Relaxed structures: Pnma GdAlO3(001) on R-3m CaCN2(01-12)

1 cell of GdAlO3(001) on 2 of CaCN2(01-12), with [100] along [01-1-1]; the film is strained by +1.9% and −0.9% in the plane and −0.1% along its normal. The learned potential PET-MAD placed the film on the substrate, for up to three pairs of terminations. DFT then relaxed up to 6 Å on each side of the interface, with the rest of the substrate held and the rest of the film rigid, and the same atoms of each slab alone.

The interface (14 Al, 14 C, 14 Ca, 14 Gd, 28 N and 42 O atoms), relaxed in r2SCAN+rVV10:
126
Lattice="0 5.3789 0 -7.3338 0 0 0 0 51.2" pbc="T T F"
N -5.499 1.681 6.874
N -1.832 1.681 6.874
C -5.498 0.521 7.239
C -1.831 0.521 7.239
Ca -7.33 3.148 7.316
Ca -3.663 3.148 7.316
N -5.497 4.724 7.629
N -1.83 4.724 7.629
N -3.667 2.965 9.716
N 0 2.965 9.716
Ca -5.499 4.524 10.136
Ca -1.832 4.524 10.136
C -3.667 1.831 10.177
C 0 1.831 10.177
N -3.666 0.696 10.638
N 0.001 0.696 10.638
N -5.5 4.2 12.596
N -1.833 4.2 12.596
Ca -3.667 0.379 13.081
Ca 0 0.379 13.081
C -5.5 3.069 13.081
C -1.833 3.069 13.081
N -5.5 1.938 13.565
N -1.833 1.938 13.565
N -3.667 0.071 15.516
N 0 0.071 15.516
Ca -5.5 1.629 16
Ca -1.833 1.629 16
C -3.667 4.319 16
C 0 4.319 16
N -3.667 3.188 16.484
N 0 3.188 16.484
N -5.5 1.321 18.435
N -1.833 1.321 18.435
C -5.5 0.19 18.919
C -1.833 0.19 18.919
Ca -3.667 2.879 18.919
Ca 0 2.879 18.919
N -5.5 4.438 19.403
N -1.833 4.438 19.403
N -3.667 2.576 21.347
N -0.003 2.576 21.347
C -7.331 1.446 21.827
C -3.674 1.446 21.827
Ca -1.835 4.138 21.818
Ca -5.502 4.115 21.854
N -7.326 0.316 22.308
N -3.679 0.316 22.308
N -1.837 3.835 24.219
N -5.504 3.75 24.312
Ca -3.644 0.02 24.746
Ca -0.032 0.02 24.746
C -1.838 2.756 24.798
C -5.504 2.654 24.86
N -5.505 1.539 25.395
N -1.838 1.668 25.374
O -3.506 5.152 26.948
O -0.173 5.152 26.947
Gd -5.506 0.701 27.721
O -5.506 3.677 27.705
Gd -1.84 1.041 27.821
Al -7.312 3.712 28.045
Al -3.699 3.711 28.046
O -1.839 3.391 28.166
O -7.086 2.006 28.892
O -3.926 2.005 28.889
O -7.126 4.69 29.545
O -3.884 4.691 29.549
O -1.839 0.82 30.127
Gd -5.504 3.307 30.436
Al -3.665 0.907 30.509
Al -0.013 0.905 30.502
Gd -1.839 3.874 30.592
O -5.507 1.021 30.874
O -3.388 2.473 31.584
O -0.287 2.466 31.597
O -0.319 5.168 32.044
O -3.364 5.178 32.056
O -5.497 3.725 32.694
Gd -1.833 1.193 33.055
Al -3.676 3.605 33.109
Al -0.009 3.605 33.11
Gd -5.519 0.637 33.166
O -1.854 3.484 33.526
O -4.008 2.003 34.187
O -7.036 2.072 34.226
O -4.007 4.692 34.637
O -7.038 4.761 34.598
O -1.854 0.798 35.298
Al -3.676 0.915 35.715
Al -0.009 0.916 35.715
Gd -5.517 3.327 35.658
Gd -1.832 3.883 35.768
O -5.497 1.034 36.129
O -0.314 2.448 36.83
O -3.345 2.517 36.79
O -0.315 5.137 37.202
O -3.344 5.206 37.24
O -5.497 3.725 37.902
Gd -1.833 1.193 38.262
Al -3.676 3.605 38.316
Al -0.009 3.605 38.318
Gd -5.519 0.637 38.373
O -1.854 3.484 38.733
O -4.009 2.011 39.35
O -7.013 2.02 39.363
O -7.018 4.733 39.82
O -4.01 4.725 39.835
O -1.845 0.78 40.482
Gd -5.513 3.331 40.82
Al -3.683 0.912 40.898
Al -0.009 0.914 40.904
Gd -1.849 3.927 40.99
O -5.513 1.07 41.332
O -3.407 2.525 41.843
O -0.289 2.524 41.847
O -3.403 5.16 42.459
O -0.288 5.159 42.453
O -5.513 3.837 43.336
Al -3.642 3.45 43.402
Al -0.046 3.449 43.403
Gd -5.51 0.791 43.538
Gd -1.844 1.185 43.544
O -1.844 3.568 43.802
O -7.207 1.879 44.355
O -3.814 1.881 44.356

The strained slab of Pnma GdAlO3(001) alone (14 Al, 14 Gd and 42 O atoms), relaxed in r2SCAN+rVV10:
70
Lattice="0 5.3789 0 -7.3338 0 0 0 0 30.72" pbc="T T F"
O -3.608 0.003 6.641
O -0.082 0.005 6.639
O -5.511 3.386 7.091
Gd -5.511 0.96 7.374
Gd -1.845 1.063 7.498
O -1.843 3.445 7.612
Al -7.273 3.827 7.58
Al -3.748 3.825 7.583
O -7.136 2.125 8.641
O -3.885 2.123 8.636
O -7.053 4.731 9.129
O -3.96 4.729 9.135
O -1.842 0.766 9.732
Al -0.006 0.913 10.145
Gd -5.508 3.336 10.101
Al -3.678 0.915 10.152
Gd -1.842 3.821 10.168
O -5.51 1.043 10.54
O -3.359 2.461 11.25
O -0.321 2.454 11.263
O -0.324 5.147 11.658
O -3.365 5.159 11.673
O -5.5 3.721 12.342
Gd -1.836 1.189 12.702
Gd -5.522 0.633 12.813
Al -3.679 3.6 12.756
Al -0.012 3.601 12.757
O -1.857 3.48 13.173
O -4.011 1.999 13.835
O -7.039 2.068 13.873
O -7.041 4.757 14.245
O -4.01 4.688 14.284
O -1.857 0.793 14.946
Gd -5.52 3.322 15.305
Al -3.679 0.91 15.362
Al -0.012 0.912 15.362
Gd -1.835 3.879 15.415
O -5.5 1.03 15.777
O -3.348 2.513 16.438
O -0.317 2.443 16.477
O -0.318 5.133 16.849
O -3.347 5.201 16.887
O -5.5 3.721 17.549
Gd -1.836 1.189 17.91
Gd -5.522 0.633 18.021
Al -3.679 3.6 17.964
Al -0.012 3.601 17.965
O -1.857 3.48 18.38
O -7.016 2.016 19.01
O -4.012 2.007 18.997
O -7.021 4.728 19.468
O -4.013 4.721 19.482
O -1.848 0.776 20.129
Al -3.686 0.908 20.546
Gd -5.516 3.326 20.467
Al -0.012 0.91 20.552
Gd -1.852 3.923 20.637
O -5.516 1.065 20.979
O -3.41 2.52 21.491
O -0.292 2.519 21.494
O -3.406 5.156 22.106
O -0.291 5.155 22.101
Al -3.645 3.445 23.05
Al -0.049 3.444 23.05
O -5.516 3.833 22.984
Gd -5.513 0.787 23.186
Gd -1.847 1.181 23.191
O -1.847 3.564 23.449
O -7.21 1.875 24.003
O -3.817 1.877 24.003

The interface (14 Al, 14 C, 14 Ca, 14 Gd, 28 N and 42 O atoms), relaxed in r2SCAN+rVV10:
126
Lattice="0 5.3789 0 -7.3338 0 0 0 0 51.2" pbc="T T F"
N -5.499 1.681 6.751
N -1.832 1.681 6.751
C -5.498 0.521 7.116
C -1.831 0.521 7.116
Ca -7.33 3.148 7.193
Ca -3.663 3.148 7.193
N -5.497 4.724 7.506
N -1.83 4.724 7.506
N -3.667 2.965 9.593
N 0 2.965 9.593
Ca -5.499 4.524 10.013
Ca -1.832 4.524 10.013
C -3.667 1.831 10.054
C 0 1.831 10.054
N -3.666 0.696 10.515
N 0.001 0.696 10.515
N -5.5 4.2 12.473
N -1.833 4.2 12.473
Ca -3.667 0.379 12.957
Ca 0 0.379 12.957
C -5.5 3.069 12.957
C -1.833 3.069 12.957
N -5.5 1.938 13.442
N -1.833 1.938 13.442
N -3.667 0.071 15.393
N 0 0.071 15.393
Ca -5.5 1.629 15.877
Ca -1.833 1.629 15.877
C -3.667 4.319 15.877
C 0 4.319 15.877
N -3.667 3.188 16.361
N 0 3.188 16.361
N -5.5 1.321 18.312
N -1.833 1.321 18.312
C -5.5 0.19 18.796
C -1.833 0.19 18.796
Ca -3.667 2.879 18.796
Ca 0 2.879 18.796
N -5.5 4.438 19.28
N -1.833 4.438 19.28
N -7.332 2.615 21.204
N -3.68 2.595 21.259
C -3.664 1.44 21.676
C -0.022 1.479 21.663
Ca -1.829 4.125 21.717
Ca -5.524 4.156 21.718
N -3.65 0.288 22.092
N -0.044 0.349 22.137
N -1.718 3.914 24.228
N -5.647 3.959 24.186
Ca -3.694 0 24.513
Ca -0.025 0.352 24.542
C -5.49 2.786 24.543
C -1.94 2.804 24.714
N -5.344 1.619 24.873
N -2.156 1.696 25.197
O -3.542 4.915 26.728
O -7.319 1.292 26.787
O -5.537 3.466 27.406
Gd -5.503 0.423 27.73
Gd -1.94 0.73 27.652
Al -7.2 2.919 27.758
Al -3.679 3.47 27.779
O -1.68 3.272 27.908
O -3.829 1.813 28.635
O -6.868 1.919 29.159
O -6.991 4.586 29.201
O -3.778 4.465 29.324
O -1.744 0.599 29.972
Gd -5.396 3.163 30.344
Gd -1.662 3.585 30.347
Al -3.541 0.645 30.424
Al -7.226 0.663 30.405
O -5.349 0.741 30.784
O -3.257 2.246 31.426
O -0.206 2.189 31.565
O -3.233 4.914 31.919
O -0.191 4.873 31.86
O -5.377 3.475 32.581
Gd -1.713 0.943 32.942
Al -7.223 3.355 32.997
Al -3.555 3.355 32.996
Gd -5.399 0.387 33.053
O -1.734 3.235 33.413
O -6.916 1.822 34.113
O -3.888 1.753 34.074
O -3.887 4.442 34.524
O -6.917 4.512 34.485
O -1.734 0.548 35.185
Gd -5.397 3.077 35.545
Al -7.223 0.666 35.602
Al -3.556 0.665 35.602
Gd -1.712 3.633 35.655
O -5.377 0.785 36.017
O -0.194 2.198 36.717
O -3.224 2.267 36.677
O -0.195 4.887 37.089
O -3.223 4.956 37.127
O -5.377 3.475 37.789
Gd -1.713 0.943 38.149
Al -7.223 3.355 38.205
Al -3.555 3.355 38.204
Gd -5.399 0.387 38.261
O -1.734 3.235 38.62
O -3.896 1.761 39.245
O -6.903 1.817 39.317
O -6.876 4.503 39.651
O -3.868 4.447 39.767
O -1.751 0.563 40.336
Al -7.231 0.669 40.781
Al -3.551 0.67 40.775
Gd -5.412 3.087 40.788
Gd -1.718 3.597 40.844
O -5.371 0.764 41.228
O -3.297 2.269 41.775
O -0.127 2.157 41.995
O -0.302 4.829 42.055
O -3.24 4.893 42.501
O -5.401 3.492 43.235
Al -3.442 3.174 43.361
Al -7.27 3.753 43.415
Gd -5.232 0.551 43.452
Gd -1.585 0.903 43.492
O -1.61 3.205 43.829
O -3.629 1.654 44.337
O -7.115 5.318 44.432

The strained slab of Pnma GdAlO3(001) alone (14 Al, 14 Gd and 42 O atoms), relaxed in r2SCAN+rVV10:
70
Lattice="0 5.3789 0 -7.3338 0 0 0 0 30.72" pbc="T T F"
O -0.023 1.543 6.495
O -3.541 5.174 6.566
O -5.521 3.582 7.137
Gd -5.537 0.581 7.449
Gd -1.879 0.824 7.507
Al -7.224 3.084 7.495
O -1.751 3.385 7.649
Al -3.691 3.659 7.551
O -3.864 1.953 8.466
O -6.944 2.062 8.915
O -7.062 4.729 8.863
O -3.817 4.58 9.126
O -1.782 0.696 9.772
Gd -5.438 3.27 10.097
Gd -1.725 3.677 10.125
Al -7.265 0.779 10.163
Al -3.597 0.763 10.178
O -5.41 0.844 10.54
O -3.306 2.344 11.204
O -0.25 2.281 11.335
O -0.223 4.951 11.594
O -3.283 5.016 11.687
O -5.418 3.569 12.342
Gd -1.754 1.037 12.703
Gd -5.44 0.481 12.814
Al -7.264 3.449 12.758
Al -3.596 3.448 12.757
O -1.775 3.328 13.173
O -3.929 1.847 13.835
O -6.957 1.916 13.874
O -6.958 4.605 14.246
O -3.928 4.536 14.285
O -1.775 0.641 14.946
Gd -5.438 3.17 15.306
Al -7.264 0.76 15.362
Al -3.597 0.758 15.363
Gd -1.752 3.727 15.416
O -5.418 0.878 15.777
O -3.265 2.361 16.438
O -0.234 2.291 16.477
O -0.236 4.981 16.85
O -3.264 5.049 16.888
O -5.418 3.569 17.55
Gd -1.754 1.037 17.91
Gd -5.44 0.481 18.021
Al -7.264 3.449 17.965
Al -3.596 3.448 17.964
O -1.775 3.328 18.381
O -3.937 1.855 19.005
O -6.944 1.91 19.078
O -6.917 4.597 19.411
O -3.909 4.541 19.528
O -1.791 0.656 20.096
Al -7.272 0.762 20.542
Al -3.592 0.764 20.536
Gd -5.453 3.18 20.549
Gd -1.759 3.69 20.605
O -5.412 0.858 20.988
O -3.338 2.362 21.536
O -0.168 2.25 21.756
O -0.343 4.923 21.816
O -3.281 4.987 22.262
O -5.442 3.586 22.996
Al -3.483 3.267 23.122
Gd -5.272 0.645 23.212
Al -7.311 3.846 23.176
Gd -1.626 0.997 23.253
O -1.651 3.299 23.59
O -3.67 1.748 24.098
O -7.156 0.032 24.192
